Relaxed structures from a DFT study of interstitial As in InAl7N8 (Cm)

They can include metastable forms and reference structures, such as a clean host or a free molecule. Learned potentials proposed many of the starting structures, and made any amorphous part.

A periodic cell (Al28AsIn4N32, charge +1, atomic moments summing to 1.3 μB), relaxed in r2SCAN:
65
Lattice="-5.0701 6.3149 5.4776 5.0701 6.3149 -5.4776 -5.1002 6.3149 -5.4806" pbc="T T T"
Al -0.054 10.992 -8.236
N -0.726 9.44 -7.44
Al -2.617 9.442 -7.283
Al -2.501 12.617 -7.289
N -0.595 12.597 -7.313
N -2.983 6.385 -5.465
N -3.193 9.434 -5.453
N 2.113 9.45 -5.492
In 0.014 9.456 -5.491
N -2.962 12.5 -5.46
In -5.086 12.647 -5.466
Al -0.029 12.556 -5.487
In -5.079 18.854 -5.479
Al -0.012 6.346 -5.444
N 1.888 6.317 -5.429
As -3.737 15.375 -5.195
Al 2.545 7.87 -4.553
N -0.671 7.789 -4.463
N -5.761 7.947 -4.508
Al -2.545 7.916 -4.538
N -5.763 10.929 -4.501
Al -2.554 10.937 -4.543
N -0.693 11.129 -4.482
N -5.981 14.194 -4.386
N -5.947 17.289 -4.427
Al -2.357 13.743 -4.244
N -3.168 4.699 -2.762
Al -5.076 7.826 -2.79
N -3.194 7.845 -2.756
Al -5.08 11.047 -2.776
Al -0.033 7.885 -2.71
N 1.917 7.888 -2.715
N -3.197 11.039 -2.745
Al -0.049 11.034 -2.742
Al -5.164 14.168 -2.703
Al 0.007 4.745 -2.634
N 1.884 4.737 -2.623
N -3.203 14.116 -2.613
N -5.633 9.426 -2.086
Al -7.508 9.53 -2.116
N -0.738 12.591 -1.954
N -0.719 6.32 -1.933
Al -2.659 9.435 -1.927
N -0.743 9.464 -1.869
Al -2.507 3.122 -1.84
N -0.601 3.135 -1.816
Al -2.605 6.301 -1.829
Al -7.6 12.581 -1.812
N -5.686 12.572 -1.795
Al -2.611 12.543 -1.734
N -7.539 10.062 -0.353
Al -0.039 3.122 0.035
N -3.202 6.26 -0.028
N -2.94 9.44 0.009
Al -0.951 9.439 0.034
In -5.212 9.47 -0.036
Al -2.533 4.734 0.877
N -5.63 7.719 1.039
Al -2.733 7.764 1.017
Al -2.721 11.105 1.042
Al -7.412 11.291 1.019
N -5.55 11.208 1.08
N -3.194 4.769 2.653
N -3.207 7.845 2.832
Al -5.072 7.854 2.827

A periodic cell (Al28AsIn4N32, charge +3), relaxed in r2SCAN:
65
Lattice="-5.0701 6.3149 5.4776 5.0701 6.3149 -5.4776 -5.1002 6.3149 -5.4806" pbc="T T T"
Al 0.135 11.065 -8.153
N -0.668 9.472 -7.452
N -0.602 12.609 -7.352
Al -2.68 9.47 -7.261
Al -2.526 12.64 -7.327
Al -4.697 15.786 -5.643
Al -0.133 6.441 -5.524
N 1.821 6.378 -5.491
N 2.119 9.471 -5.456
Al -0.129 12.505 -5.522
N -2.932 12.646 -5.467
In -5.083 12.661 -5.486
N -2.83 15.789 -5.507
In -5.083 18.912 -5.487
Al -5.13 9.471 -5.416
N -3.191 9.471 -5.442
In 0.024 9.471 -5.447
N -0.709 7.816 -4.464
Al -2.57 7.91 -4.518
Al 2.54 7.88 -4.545
N -5.752 7.959 -4.5
N -5.753 10.983 -4.501
Al -2.571 11.032 -4.518
N -0.71 11.13 -4.464
Al -2.442 14.157 -4.498
N -5.412 14.47 -4.494
N -5.413 17.103 -4.494
Al -5.071 7.884 -2.779
Al -5.071 11.058 -2.78
N -3.06 4.727 -2.705
N -3.179 7.913 -2.709
Al -0.017 7.878 -2.745
N 1.895 7.868 -2.742
N -3.179 11.032 -2.709
Al -0.016 11.068 -2.745
Al -4.936 14.193 -2.677
N -3.061 14.215 -2.705
Al -0.104 4.765 -2.582
N 1.799 4.784 -2.639
N -5.775 9.471 -2.128
Al -7.628 9.471 -1.99
N -0.733 6.366 -1.928
N -5.674 12.648 -1.877
N -0.736 12.578 -1.927
Al -2.477 3.156 -1.782
N -0.596 3.157 -1.773
Al -2.593 6.354 -1.806
Al -2.486 9.472 -1.84
N -0.529 9.473 -1.811
Al -7.597 12.618 -1.849
Al -2.595 12.589 -1.803
In -5.376 9.468 -0.16
N -3.246 6.249 -0.016
N -3.103 9.472 -0.008
N -8.004 12.611 0.01
Al -2.53 4.747 0.932
N -5.515 7.748 1.018
Al -3.442 7.787 0.963
Al -7.509 11.103 0.981
N -5.511 11.196 1.016
Al -3.437 11.155 0.965
As -1.52 9.471 1.428
N -3.175 4.76 2.734
N -3.271 7.843 2.837
Al -5.174 7.863 2.896

A periodic cell (Al28AsIn4N32, charge +3), relaxed in r2SCAN:
65
Lattice="-5.0701 6.3149 5.4776 5.0701 6.3149 -5.4776 -5.1002 6.3149 -5.4806" pbc="T T T"
In -0.076 12.604 -10.777
Al -0.043 11.009 -8.127
N -0.737 9.432 -7.425
Al -2.612 9.498 -7.291
Al -2.535 12.594 -7.326
N -0.625 12.619 -7.295
Al -2.763 15.617 -7.253
N -2.934 6.318 -5.46
In -0.043 9.402 -5.483
N 2.053 9.411 -5.506
In -5.078 12.587 -5.485
N -2.975 12.619 -5.486
Al -0.059 12.624 -5.452
Al -1.014 6.318 -5.4
N -3.215 9.537 -5.432
Al -5.13 15.708 -5.412
N -3.233 15.727 -5.438
Al -2.551 14.191 -4.552
Al 2.537 7.892 -4.549
N -5.879 10.937 -4.516
Al -2.528 11.085 -4.533
N -0.641 11.134 -4.464
N -0.827 7.819 -4.419
N -5.751 8.032 -4.445
Al -2.692 8.025 -4.445
N -5.723 14.249 -4.436
N -5.688 17.176 -4.413
N 1.844 7.791 -2.783
Al 0.03 10.951 -2.769
N -3.231 4.714 -2.664
N 1.879 4.743 -2.745
Al -0.052 4.771 -2.736
Al -0.048 7.801 -2.743
Al -5.156 7.929 -2.676
N -3.245 7.963 -2.661
Al -6.115 11.012 -2.738
Al -5.042 14.23 -2.725
N -3.09 14.226 -2.728
N -2.819 11.184 -2.59
N -0.206 12.656 -1.951
Al -2.075 12.832 -1.983
N -0.759 6.299 -1.942
N -5.971 9.402 -1.904
Al -8.31 12.683 -1.854
Al -2.5 3.171 -1.831
N -0.589 3.175 -1.803
Al -2.641 6.326 -1.826
Al -2.391 9.406 -1.776
N -0.495 9.422 -1.805
N -5.549 12.612 -1.785
As -4.038 11.564 -1.19
N -2.764 12.573 -0.176
Al -0.049 3.186 0.044
N -3.199 6.326 0.011
In -5.079 9.444 0.003
N -2.905 9.411 0.032
Al -2.639 4.72 0.772
N -5.755 7.763 1.025
Al -2.486 7.844 0.962
Al -7.753 10.915 1.029
Al -2.439 10.945 1.01
N -5.892 11.092 1.048
N -3.037 4.704 2.732
Al -5.007 8.047 2.679
N -3.148 7.96 2.73

A periodic cell (Al56AsIn8N64, charge +3), relaxed in r2SCAN:
129
Lattice="-10.1702 -6.3149 -0.003 10.1702 -6.3149 0.003 0.0301 -6.3149 10.9582" pbc="T T T"
Al -0.044 -9.476 0.026
N 1.895 -9.443 0.05
Al -5.154 -6.286 0.012
N -3.208 -6.276 -0.002
In -0.008 -6.308 0.004
N 2.091 -6.302 0.022
Al 5.052 -6.314 0.044
N 7 -6.316 0.035
N -2.983 -3.147 0.011
Al -0.035 -3.146 0.03
N 1.917 -3.129 0.012
Al -2.653 -7.885 0.781
Al -2.53 -11.052 0.931
Al 2.525 -11.035 0.947
N -0.776 -8.006 0.919
Al -7.622 -7.867 0.937
Al 2.536 -7.869 0.934
Al 7.647 -7.89 0.949
Al -2.546 -4.714 0.929
Al 2.54 -4.697 0.906
N -0.657 -10.932 1.014
N -5.723 -7.771 1.008
N 4.403 -7.777 1.034
N -5.772 -4.83 1.01
N 4.408 -4.843 1.013
N -0.667 -4.62 1.017
N -0.649 -1.684 1.014
N -3.141 -11.076 2.728
Al -5 -11.021 2.694
Al 5.064 -11.039 2.73
Al -0.925 -7.971 2.689
Al -5.09 -7.875 2.734
N -3.029 -7.883 2.746
Al 5.141 -7.88 2.738
N -3.203 -4.703 2.734
Al 0.015 -4.666 2.727
N 1.939 -4.665 2.733
Al -0.019 -11.038 2.757
N 1.913 -11.009 2.775
N -8.244 -7.878 2.751
N 7.031 -7.885 2.752
Al 10.171 -7.898 2.756
N 2.099 -7.772 2.889
N -5.723 -6.309 3.525
N 4.625 -6.263 3.497
Al 2.852 -6.091 3.493
N -0.689 -3.156 3.53
Al -2.479 -12.65 3.646
N -5.618 -9.455 3.645
N -0.809 -9.543 3.586
Al -7.56 -9.416 3.631
Al 7.595 -9.444 3.65
Al -2.702 -6.224 3.615
N -0.558 -12.63 3.669
Al 2.508 -12.62 3.653
Al -2.689 -9.589 3.727
Al 2.676 -9.536 3.677
N 4.545 -9.463 3.667
N -0.673 -6.28 3.651
As 1.005 -7.423 4.36
N 2.195 -6.347 5.324
Al -0.005 -12.66 5.516
In -5.027 -12.632 5.505
N -2.93 -12.641 5.478
N 1.962 -12.633 5.5
In 5.07 -12.637 5.512
N -8.03 -9.479 5.461
Al -5.15 -9.499 5.524
N -3.219 -9.53 5.531
N 2.126 -9.483 5.496
Al 5.094 -9.465 5.511
N 7.015 -9.443 5.49
N -2.887 -6.31 5.505
In 0.028 -3.183 5.479
In -0.043 -9.559 5.554
Al -0.941 -6.307 5.623
Al -2.506 -14.195 6.44
Al 2.545 -14.214 6.446
Al -7.617 -11.03 6.429
N -0.632 -14.123 6.491
N -0.669 -11.227 6.529
Al -2.543 -11.1 6.465
Al 2.56 -11.076 6.457
N -5.761 -10.961 6.497
N 4.451 -10.932 6.492
Al 7.523 -10.923 6.518
N -5.731 -8.016 6.502
Al -2.682 -8.023 6.526
Al 2.657 -7.961 6.5
N 4.486 -8.015 6.501
N -0.767 -4.783 6.545
N -0.814 -7.868 6.557
N -3.16 -14.227 8.242
Al -0.01 -14.199 8.242
N 1.907 -14.194 8.246
N -8.289 -11.078 8.207
N 1.906 -11.07 8.246
Al -5.104 -11.034 8.242
N -3.188 -11.033 8.247
Al -0.034 -7.88 8.249
N 1.887 -7.864 8.21
Al 5.029 -14.235 8.277
Al -0.009 -11.087 8.263
Al 10.141 -11.075 8.254
Al 5.041 -11.033 8.263
N 6.945 -11.03 8.282
N -3.24 -7.924 8.296
Al 5.104 -7.91 8.251
N -0.71 -12.643 9.017
N -5.826 -9.489 9.012
N 4.347 -9.457 8.982
N -0.731 -6.321 9.001
Al -2.493 -15.791 9.131
N -0.575 -15.796 9.148
Al 2.466 -15.79 9.134
Al -7.582 -12.624 9.116
N -5.666 -12.634 9.128
Al -2.595 -12.62 9.119
Al 2.578 -12.633 9.141
N -0.575 -9.48 9.149
Al 2.468 -9.463 9.123
N 4.489 -12.628 9.16
Al 7.55 -12.636 9.15
Al -2.499 -9.482 9.152
N -2.998 -15.815 10.935
N -8.03 -12.611 10.947
In 5.067 -9.481 10.922
In 0.029 -6.313 10.948
In 5.108 -15.772 10.952

A periodic cell (Al28AsIn4N32, charge +3), relaxed in r2SCAN:
65
Lattice="-5.0701 6.3149 5.4776 5.0701 6.3149 -5.4776 -5.1002 6.3149 -5.4806" pbc="T T T"
Al 0.266 11.213 -8.162
N -0.127 9.472 -7.528
Al -2.54 12.644 -7.318
N -0.595 12.618 -7.305
Al -2.616 15.786 -7.342
In -5.087 6.33 -5.483
Al -0.062 6.35 -5.469
N 1.884 6.353 -5.49
N 2.143 9.471 -5.486
In -5.086 12.612 -5.482
N -2.996 12.633 -5.481
Al -0.061 12.596 -5.468
Al -5.042 15.787 -5.538
N -3.151 15.787 -5.465
N -3.265 9.471 -5.434
In 0.001 9.468 -5.447
Al -5.228 9.471 -5.32
Al -2.499 14.195 -4.584
N -0.698 7.795 -4.479
Al -2.577 7.903 -4.535
Al 2.514 7.896 -4.524
Al -2.578 11.04 -4.535
N -0.698 11.148 -4.48
N -5.79 7.955 -4.438
N -5.789 10.987 -4.438
N -5.776 14.38 -4.359
N -5.775 17.193 -4.361
As -6.515 15.788 -3.243
Al -0.161 4.873 -2.765
N -2.978 4.777 -2.745
N 1.746 4.843 -2.718
Al -5.111 7.92 -2.709
N -3.205 7.921 -2.722
Al -0.009 7.905 -2.741
N 1.89 7.885 -2.727
Al -5.11 11.023 -2.71
N -3.204 11.021 -2.721
Al -0.01 11.038 -2.741
Al -4.805 14.044 -2.682
N -2.979 14.166 -2.746
N -5.813 9.472 -1.972
N -0.722 6.407 -1.917
N -0.723 12.537 -1.918
Al -2.475 3.156 -1.829
N -0.457 3.157 -1.809
Al 1.585 3.156 -1.797
Al -2.565 6.387 -1.823
Al -2.509 9.471 -1.845
N -0.587 9.471 -1.817
Al -7.611 12.614 -1.841
N -5.666 12.638 -1.827
Al -2.566 12.557 -1.823
N -3.186 6.272 -0.013
In -5.089 9.471 -0.037
N -2.966 9.471 0.011
N -8.068 12.625 -0.003
Al -2.729 7.804 0.911
Al -7.569 11.064 0.894
Al -2.732 11.137 0.912
Al -2.554 4.731 0.954
N -5.717 7.766 0.951
N -5.717 11.178 0.95
N -3.181 4.742 2.75
Al -5.23 7.755 2.712
N -3.324 7.785 2.759

A periodic cell (Al28AsIn4N32, charge +2, atomic moments summing to 0.6 μB), relaxed in r2SCAN:
65
Lattice="-5.0701 6.3149 5.4776 5.0701 6.3149 -5.4776 -5.1002 6.3149 -5.4806" pbc="T T T"
Al -0.016 11.078 -8.228
N -0.722 9.519 -7.44
Al -2.473 12.724 -7.431
Al -2.643 9.481 -7.31
N -0.532 12.684 -7.316
Al -2.636 15.817 -7.305
N -3.469 9.081 -5.599
N -2.904 12.904 -5.606
N 1.913 6.355 -5.452
In 0.111 9.498 -5.534
N 2.236 9.526 -5.515
In -5.031 12.648 -5.511
N -3.15 15.839 -5.46
Al -0.01 6.372 -5.444
Al -5.075 15.829 -5.435
As -2.114 11.339 -5.068
Al -2.513 7.77 -4.651
N -0.658 7.865 -4.498
Al 2.507 7.908 -4.541
N -5.824 7.974 -4.458
N -0.355 11.331 -4.532
N -5.682 14.33 -4.489
Al -2.475 14.346 -4.52
N -5.747 17.283 -4.475
N -5.507 10.865 -4.438
Al -3.639 9.995 -3.976
N -3.174 4.794 -2.751
Al 0.004 4.811 -2.766
N 1.885 7.949 -2.761
N -3.202 8.129 -2.844
N 1.913 4.805 -2.703
Al -5.161 7.946 -2.741
Al -0.006 7.945 -2.747
Al 0.059 11.142 -2.707
Al -5.082 14.279 -2.741
N -3.173 14.259 -2.74
Al -5.26 11.147 -2.537
N -3.353 11.004 -2.44
N -0.63 3.2 -1.959
N -0.685 6.377 -1.989
N -0.723 12.669 -1.989
Al -2.514 3.214 -1.913
Al -2.554 6.379 -1.891
N -5.833 9.492 -1.946
N -0.536 9.546 -1.83
Al -7.607 12.692 -1.845
Al -2.615 12.662 -1.824
N -5.706 12.752 -1.79
Al -2.42 9.535 -1.694
Al -0.273 3.016 -0.154
N -2.99 6.378 -0.029
Al -4.886 6.489 -0.047
In -5.015 9.546 -0.016
N -8.056 12.553 -0.044
N -2.917 9.485 0.071
Al -2.436 4.773 0.934
Al -7.592 11.062 0.923
N -5.677 7.839 0.959
Al -2.447 7.932 0.97
Al -2.514 11.089 0.963
N -5.719 11.224 0.982
N -3.09 4.795 2.718
Al -5.059 7.904 2.7
N -3.155 7.894 2.716
In -5.055 6.334 5.457

A periodic cell (Al28AsIn4N32, charge +5), relaxed in HSE06:
65
Lattice="-5.0701 6.3149 5.4776 5.0701 6.3149 -5.4776 -5.1002 6.3149 -5.4806" pbc="T T T"
Al 0.048 10.982 -8.148
N -0.713 9.468 -7.389
Al -2.575 9.411 -7.256
N -0.635 12.629 -7.259
Al 2.564 9.409 -7.241
As -2.452 12.629 -7.229
N -2.803 6.314 -5.477
N -2.957 12.629 -5.519
In 0.047 9.439 -5.439
N 2.139 9.443 -5.422
Al -5.041 9.475 -5.397
N -3.104 9.479 -5.428
In -5.104 12.629 -5.418
Al -5.04 15.783 -5.397
N -3.103 15.779 -5.428
N 2.126 6.314 -5.306
Al 2.778 7.951 -4.57
N -5.719 10.923 -4.465
Al -2.502 11.025 -4.471
N -0.647 11.134 -4.453
Al -2.502 14.233 -4.471
N -5.719 14.334 -4.465
N -0.56 7.697 -4.38
Al -2.577 7.949 -4.432
N -5.57 7.99 -4.42
N -5.57 17.267 -4.42
Al 0.858 6.314 -3.96
N 1.895 4.91 -2.716
N 1.897 7.72 -2.715
Al -5.022 7.961 -2.67
Al -5.09 11.031 -2.722
N -3.177 11.061 -2.685
Al -0.02 11.081 -2.707
Al -5.09 14.226 -2.722
N -3.177 14.197 -2.686
N -3.12 4.71 -2.634
N -3.119 7.917 -2.633
Al -0.188 4.627 -2.544
Al -0.19 8.001 -2.544
Al -7.68 12.629 -2.003
N -0.64 6.314 -1.943
N -5.783 9.474 -1.912
N -5.764 12.629 -1.932
N -0.677 12.629 -1.912
Al -2.568 6.313 -1.763
Al -7.646 9.531 -1.779
Al -2.507 9.534 -1.764
Al -2.584 12.629 -1.769
N -0.582 3.079 -1.73
N -0.582 9.549 -1.73
Al -5.975 12.629 -0.142
In -5.023 9.503 0.038
In -10.056 12.629 -0.01
Al -5.046 6.314 0.142
N -3.122 6.314 0.054
N -2.931 9.5 0.055
Al -2.292 10.991 0.907
Al -2.501 4.717 0.956
N -5.717 7.808 1.025
Al -2.501 7.911 0.956
Al -7.647 10.994 1.046
N -5.63 11.245 1.098
N -3.188 4.706 2.746
N -3.188 7.923 2.746
Al -5.09 7.861 2.77

A periodic cell (Al28AsIn4N32, charge +4, net moment 1 μB), relaxed in HSE06:
65
Lattice="-5.0701 6.3149 5.4776 5.0701 6.3149 -5.4776 -5.1002 6.3149 -5.4806" pbc="T T T"
Al 0.073 10.993 -8.131
N -0.723 9.476 -7.394
Al -2.606 9.436 -7.288
Al -2.605 15.822 -7.286
Al 2.564 9.408 -7.243
As -2.37 12.627 -7.228
N -0.423 12.631 -7.188
In -5.013 6.314 -5.463
In -5.079 12.629 -5.452
N -2.934 12.63 -5.483
In 0.042 9.443 -5.442
Al -5.048 9.469 -5.389
N -3.112 9.489 -5.435
N 2.135 9.463 -5.438
Al -5.048 15.789 -5.389
N -3.112 15.77 -5.434
N 2.102 6.314 -5.288
Al -2.572 7.955 -4.452
Al 2.736 7.972 -4.545
N -5.707 10.932 -4.47
Al -2.498 11.036 -4.465
Al -2.498 14.223 -4.464
N -5.707 14.326 -4.47
N -0.595 7.706 -4.399
N -5.596 7.993 -4.398
N -0.636 11.137 -4.439
N -5.596 17.265 -4.397
Al 0.857 6.312 -3.9
N 1.779 4.76 -2.798
N 1.785 7.861 -2.792
N -3.094 4.699 -2.651
N -3.093 7.929 -2.652
Al -4.995 7.952 -2.654
Al -5.094 11.029 -2.721
N -3.181 11.061 -2.677
Al -0.016 11.086 -2.695
Al -5.094 14.23 -2.721
N -3.182 14.197 -2.676
Al -0.186 4.588 -2.569
Al -0.184 8.038 -2.568
N -0.618 6.313 -1.981
Al -7.682 12.629 -1.991
N -5.792 9.468 -1.916
N -5.763 12.629 -1.931
N -0.686 12.628 -1.898
Al -2.563 6.314 -1.776
Al -2.505 9.535 -1.767
N -0.598 3.06 -1.715
N -0.596 9.567 -1.716
Al -2.595 12.629 -1.749
Al -5.967 12.629 -0.138
In -5.027 9.5 0.036
N -2.934 9.478 0.038
N -7.89 12.629 -0.006
N -3.07 6.314 0.066
Al -4.995 6.314 0.161
Al -2.335 10.969 0.932
Al -2.486 4.721 0.959
N -5.706 7.806 1.039
Al -2.486 7.907 0.959
Al -7.643 10.988 1.026
N -5.667 11.237 1.078
N -3.185 4.719 2.747
N -3.185 7.908 2.746
Al -5.086 7.857 2.783

A periodic cell (Al28AsIn4N32, charge +3), relaxed in HSE06:
65
Lattice="-5.0701 6.3149 5.4776 5.0701 6.3149 -5.4776 -5.1002 6.3149 -5.4806" pbc="T T T"
Al -1.002 11.069 -8.139
N -0.856 9.409 -7.389
N -0.706 12.661 -7.264
Al -2.62 15.824 -7.303
Al -2.74 9.349 -7.209
Al -2.617 12.792 -7.212
N -2.924 6.307 -5.47
Al 0.053 6.423 -5.503
N 1.931 6.421 -5.503
In 0.011 9.486 -5.498
N 2.114 9.475 -5.482
Al -0.033 12.556 -5.465
Al -5.11 9.459 -5.378
N -3.196 9.462 -5.393
N -3.025 12.662 -5.42
N -2.808 15.886 -5.293
N -0.668 7.794 -4.482
Al -2.54 7.895 -4.528
Al 2.551 7.926 -4.509
N -5.754 7.964 -4.475
N -5.771 10.943 -4.467
Al -2.566 11.05 -4.528
N -0.695 11.138 -4.472
Al -2.375 14.108 -4.491
N -5.916 14.256 -4.452
N -5.94 17.303 -4.503
As -3.996 16.128 -3.845
N -2.875 4.625 -2.872
Al 0.078 4.756 -2.657
N -3.229 7.843 -2.741
Al -5.139 7.872 -2.742
Al -0.057 7.89 -2.732
N 1.852 7.942 -2.692
Al -5.126 11.035 -2.736
N -3.226 11.06 -2.733
Al -0.052 11.051 -2.725
Al -5.219 14.184 -2.718
N -3.159 14.278 -2.738
N 2.054 4.779 -2.649
N -0.699 6.297 -1.964
N -5.798 9.458 -1.972
Al -2.624 9.454 -1.984
N -0.704 9.461 -1.868
N -0.72 12.604 -1.93
N -0.453 3.139 -1.79
Al -2.601 6.294 -1.845
Al -7.59 12.591 -1.827
N -5.674 12.611 -1.815
Al -2.59 12.618 -1.834
Al -2.326 3.11 -1.737
In -5.061 9.395 -0.057
N -3.187 6.234 -0.026
In -0.03 6.326 0.018
N -2.905 9.439 -0.037
Al -0.961 9.434 -0.039
In -10.117 12.601 0.007
Al -2.825 11.145 0.888
Al -7.159 11.241 0.884
Al -2.54 4.71 0.963
N -5.611 7.732 1.023
Al -2.683 7.758 0.987
N -5.328 11.187 0.985
N -3.199 4.741 2.776
Al -5.066 7.818 2.793
N -3.198 7.812 2.793

A periodic cell (Al28AsIn4N32, charge +2, net moment 1 μB), relaxed in HSE06:
65
Lattice="-5.0701 6.3149 5.4776 5.0701 6.3149 -5.4776 -5.1002 6.3149 -5.4806" pbc="T T T"
Al -1.05 11.071 -8.171
N -0.847 9.425 -7.406
N -0.715 12.654 -7.261
Al -2.735 9.346 -7.203
Al -2.631 12.788 -7.19
Al 0.045 6.467 -5.538
N 1.893 6.454 -5.514
In 0.017 9.49 -5.514
N 2.121 9.472 -5.491
Al -0.036 12.539 -5.459
Al -5.115 9.446 -5.385
N -3.195 9.458 -5.386
N -3.026 12.669 -5.395
In -5.033 18.838 -5.422
N -2.613 15.85 -5.33
N -0.669 7.809 -4.47
N -5.742 7.943 -4.487
Al -2.539 7.897 -4.525
Al 2.557 7.915 -4.522
N -5.76 10.945 -4.476
Al -2.567 11.048 -4.517
N -0.693 11.122 -4.459
N -5.942 14.278 -4.45
Al -2.375 14.115 -4.445
As -3.969 16.308 -4.071
N -2.798 4.616 -2.883
Al -5.133 7.857 -2.753
Al -5.131 14.247 -2.761
N -3.227 7.822 -2.746
Al -0.054 7.901 -2.716
N 1.861 7.942 -2.691
Al -5.106 11.05 -2.744
N -3.212 11.043 -2.723
Al -0.044 11.035 -2.707
N -3.129 14.203 -2.7
Al 0.058 4.742 -2.616
N 1.998 4.775 -2.581
N -0.693 6.305 -1.953
Al -2.641 9.432 -1.964
N -5.76 9.458 -2.006
Al -2.593 6.272 -1.855
N -0.693 12.576 -1.892
Al -2.363 3.081 -1.78
N -0.47 3.117 -1.783
Al -7.644 9.505 -1.834
N -0.713 9.461 -1.83
Al -7.569 12.602 -1.844
N -5.661 12.641 -1.85
Al -2.571 12.602 -1.811
In -5.117 9.355 -0.056
N -3.188 6.217 -0.032
In -0.033 6.356 0.032
N -2.968 9.406 -0.042
Al -1.028 9.493 0.015
N -7.953 12.631 -0.004
Al -2.999 11.162 0.907
Al -7.08 11.264 0.882
Al -2.531 4.701 0.955
Al -2.706 7.755 0.985
N -1.114 11.072 0.974
N -5.239 11.198 0.984
N -5.596 7.691 1.053
N -3.183 4.734 2.774
Al -5.066 7.796 2.822
N -3.203 7.813 2.799

A periodic cell (Al28AsIn4N32, charge +1, net moment 2 μB), relaxed in HSE06:
65
Lattice="-5.0701 6.3149 5.4776 5.0701 6.3149 -5.4776 -5.1002 6.3149 -5.4806" pbc="T T T"
Al 0.021 11.008 -8.114
N -0.717 9.433 -7.413
Al -2.609 9.416 -7.281
Al -2.515 12.622 -7.349
N -0.597 12.622 -7.308
Al -2.609 15.828 -7.28
In 4.965 6.307 -5.467
In 0.036 9.366 -5.465
Al -5.082 9.517 -5.48
N -3.177 9.466 -5.494
In -5.047 12.622 -5.491
N -2.945 12.622 -5.504
Al -0.027 12.622 -5.462
Al -5.083 15.728 -5.48
N -3.177 15.778 -5.494
Al -0.972 6.307 -5.433
N 2.15 9.418 -5.447
N 2.655 6.307 -4.74
Al -2.509 11.001 -4.656
Al -2.509 14.244 -4.656
N -5.762 10.95 -4.505
N -0.641 11.122 -4.52
N -5.762 14.294 -4.505
N -0.85 7.832 -4.397
Al -2.725 7.974 -4.442
N -5.522 8.081 -4.417
N -5.522 17.164 -4.417
Al 2.78 8.087 -4.29
N -3.174 10.986 -2.865
N -3.174 14.259 -2.866
Al -5.133 11.037 -2.764
Al 0.004 11.016 -2.776
Al -5.134 14.208 -2.764
Al -0.033 4.74 -2.724
Al -0.033 7.875 -2.724
N -3.177 4.698 -2.612
N 1.895 4.678 -2.642
Al -5.048 7.922 -2.636
N -3.177 7.917 -2.612
N 1.896 7.937 -2.642
Al -2.424 12.622 -2.379
N -0.683 6.307 -1.95
Al -7.733 12.622 -1.956
N -0.621 12.622 -2.021
N -5.787 9.496 -1.935
N -5.851 12.622 -1.916
Al -2.477 3.115 -1.818
N -0.579 3.134 -1.821
Al -2.566 6.307 -1.798
Al -2.477 9.499 -1.818
N -0.579 9.48 -1.822
As -3.711 12.623 -0.407
N -3.154 6.307 0.022
N -2.92 9.511 0.031
In -5.034 9.564 0.013
N -8.019 12.622 -0.002
Al -2.53 4.743 0.917
Al -2.53 7.872 0.917
N -5.711 7.807 0.958
Al -7.795 10.956 1.035
N -5.92 11.097 1.081
Al -2.291 10.842 1.188
N -3.188 4.718 2.711
Al -5.066 7.914 2.701
N -3.188 7.897 2.711

A periodic cell (Al28AsIn4N32, net moment 1 μB), relaxed in HSE06:
65
Lattice="-5.0701 6.3149 5.4776 5.0701 6.3149 -5.4776 -5.1002 6.3149 -5.4806" pbc="T T T"
Al 0.023 11 -8.104
N -0.719 9.425 -7.405
Al -2.52 12.622 -7.387
Al -2.613 9.411 -7.287
N -0.6 12.622 -7.312
Al -2.612 15.834 -7.287
In 4.903 6.307 -5.467
In 0.04 9.338 -5.458
Al -5.079 9.523 -5.479
N -3.178 9.471 -5.508
In -5.034 12.622 -5.491
N -2.933 12.622 -5.529
Al -0.026 12.622 -5.47
Al -5.079 15.721 -5.479
N -3.178 15.773 -5.508
Al -0.9 6.307 -5.388
N 2.156 9.414 -5.447
N 2.771 6.307 -4.744
Al -2.497 11.002 -4.667
Al -2.497 14.243 -4.667
N -5.767 10.957 -4.509
N -0.626 11.115 -4.536
N -5.767 14.287 -4.509
N -0.897 7.859 -4.366
Al -2.756 7.968 -4.448
N -5.491 8.109 -4.398
N -5.491 17.135 -4.398
Al 2.793 8.063 -4.295
N -3.174 10.965 -2.904
N -3.174 14.279 -2.904
Al -5.125 11.04 -2.767
Al -0.006 11.027 -2.78
Al -5.125 14.204 -2.767
Al -0.043 4.73 -2.723
Al -0.043 7.885 -2.722
N -3.181 4.701 -2.598
N 1.884 4.666 -2.649
Al -5.048 7.929 -2.626
N -3.181 7.914 -2.598
N 1.884 7.949 -2.649
Al -2.488 12.622 -2.328
N -0.648 12.622 -2.041
N -0.679 6.307 -1.948
N -5.789 9.505 -1.927
Al -7.718 12.622 -1.929
N -5.84 12.622 -1.921
Al -2.481 3.108 -1.827
N -0.583 3.125 -1.816
Al -2.564 6.307 -1.796
Al -2.481 9.506 -1.827
N -0.583 9.49 -1.816
As -3.695 12.622 -0.382
N -3.153 6.307 0.022
N -2.914 9.515 0.03
In -5.029 9.592 0.019
N -8.024 12.622 0.001
Al -2.534 4.741 0.918
N -5.696 7.814 0.942
Al -2.534 7.873 0.918
Al -7.826 10.962 1.03
N -5.967 11.07 1.112
Al -2.277 10.866 1.182
N -3.192 4.727 2.712
Al -5.076 7.902 2.697
N -3.192 7.888 2.712
